Relaxed structures from a DFT study of a free-standing (101) film of 5 cation layers cut from tetragonal (P42/nmc) HfO2; indexed on a 3.6 × 3.6 × 5.2 Å cell, with 1 H2O taken up on each face per 45 Å² cell

They can include metastable forms, forms that only their symmetry keeps from distorting, and reference structures, such as a clean host or a free molecule. Many lattices were held, and may come from another functional. Learned potentials proposed many of the starting structures, and made any amorphous part.

A film (4 H, 20 Hf and 42 O atoms), relaxed in r2SCAN+rVV10:
66
Lattice="7.1306 0 0 3.5653 6.2695 0 0 0 31" pbc="T T F"
H 5.725 0.905 6.986
O 5.055 1.243 7.583
H 3.652 0.341 7.865
O 6.574 6.239 8.512
O 7.225 0.206 8.943
O 8.943 3.654 8.991
O 5.315 3.667 9.078
Hf 5.472 1.494 9.523
Hf 3.554 4.557 9.609
Hf 7.131 4.519 9.733
Hf 1.767 1.328 9.767
O 3.614 2.089 10.25
O 7.152 2.377 10.265
O 8.693 5.879 10.422
O 5.47 5.75 10.63
O 3.453 4.382 11.614
O 7.195 4.373 11.788
O 1.766 1.653 11.936
O 5.399 1.608 12.053
Hf 3.591 2.494 12.535
Hf 8.907 5.658 12.519
Hf 7.143 2.496 12.611
Hf 5.379 5.633 12.639
O 7.162 0.186 13.176
O 3.557 0.263 13.174
O 5.293 3.759 13.424
O 8.963 3.756 13.455
O 3.594 2.339 14.627
O 7.109 2.336 14.644
O 5.37 5.856 14.942
O 8.915 5.9 14.894
Hf 7.14 0.446 15.518
Hf 3.578 0.486 15.507
Hf 5.342 3.604 15.516
Hf 8.941 3.592 15.486
O 3.558 4.464 16.1
O 7.163 4.452 16.085
O 1.8 1.737 16.373
O 5.336 1.717 16.388
O 3.502 0.307 17.593
O 7.187 0.304 17.558
O 5.366 3.888 17.812
O 8.921 3.795 17.864
Hf 5.364 1.562 18.419
Hf 7.164 4.692 18.363
Hf 1.809 1.576 18.465
Hf 3.559 4.683 18.51
O 3.626 2.45 18.979
O 7.111 2.422 19.067
O 8.976 5.961 19.228
O 5.23 5.954 19.404
O 7.256 4.585 20.379
O 3.34 4.457 20.596
O 5.382 1.685 20.753
O 1.824 1.977 20.766
Hf 7.117 2.75 21.248
Hf 8.914 5.815 21.289
Hf 5.332 5.783 21.407
Hf 3.692 2.565 21.479
O 3.532 0.401 21.931
O 7.158 0.4 22.038
O 5.439 3.862 22.066
O 8.347 4.103 22.511
H 9 3.722 23.144
O 3.264 2.825 23.418
H 3.931 3.172 24.014

A film (4 H, 20 Hf and 42 O atoms), relaxed in r2SCAN+rVV10:
66
Lattice="7.1306 0 0 3.5653 6.2695 0 0 0 31" pbc="T T F"
H 2.527 1.625 6.985
O 1.913 2.025 7.602
H 9.074 3.68 7.87
O 9.066 4.455 8.48
O 3.872 0.606 8.969
O 5.374 3.672 8.972
O 7.083 0.551 9.078
Hf 1.888 1.481 9.53
Hf 5.469 1.706 9.585
Hf 3.682 4.808 9.739
Hf 7.29 4.821 9.745
O 7.569 2.831 10.224
O 5.532 5.844 10.272
O 3.323 2.764 10.392
O 8.965 5.59 10.636
O 5.52 1.821 11.581
O 3.859 4.771 11.805
O 7.013 4.644 11.936
O 1.74 1.486 12.014
Hf 3.615 2.628 12.489
Hf 7.201 2.636 12.54
Hf 8.982 5.705 12.636
Hf 5.431 5.806 12.598
O 3.837 0.635 13.157
O 9.096 3.744 13.175
O 6.977 0.494 13.402
O 5.272 3.495 13.453
O 7.339 2.656 14.629
O 5.52 5.853 14.631
O 3.4 2.476 14.906
O 8.78 5.612 14.929
Hf 3.588 0.509 15.519
Hf 7.132 0.472 15.496
Hf 5.363 3.567 15.48
Hf 8.911 3.62 15.514
O 5.509 1.615 16.108
O 3.748 4.734 16.074
O 1.611 1.432 16.381
O 6.947 4.523 16.363
O 3.718 0.48 17.554
O 9.006 3.739 17.595
O 6.901 0.297 17.814
O 5.166 3.491 17.86
Hf 1.722 1.426 18.413
Hf 3.536 4.606 18.374
Hf 5.303 1.5 18.509
Hf 7.081 4.556 18.45
O 7.232 2.539 18.95
O 5.449 5.754 19.087
O 3.354 2.333 19.217
O 8.634 5.65 19.396
O 3.662 4.506 20.384
O 5.37 1.783 20.599
O 1.61 1.372 20.745
O 6.757 4.331 20.762
Hf 3.44 2.463 21.269
Hf 5.185 5.591 21.259
Hf 8.787 5.575 21.397
Hf 7.155 2.405 21.5
O 3.573 0.401 22
O 8.931 3.61 21.952
O 6.926 0.195 22.052
O 4.639 3.819 22.505
H 5.262 3.443 23.166
O 6.716 2.583 23.44
H 6.742 1.816 24.015
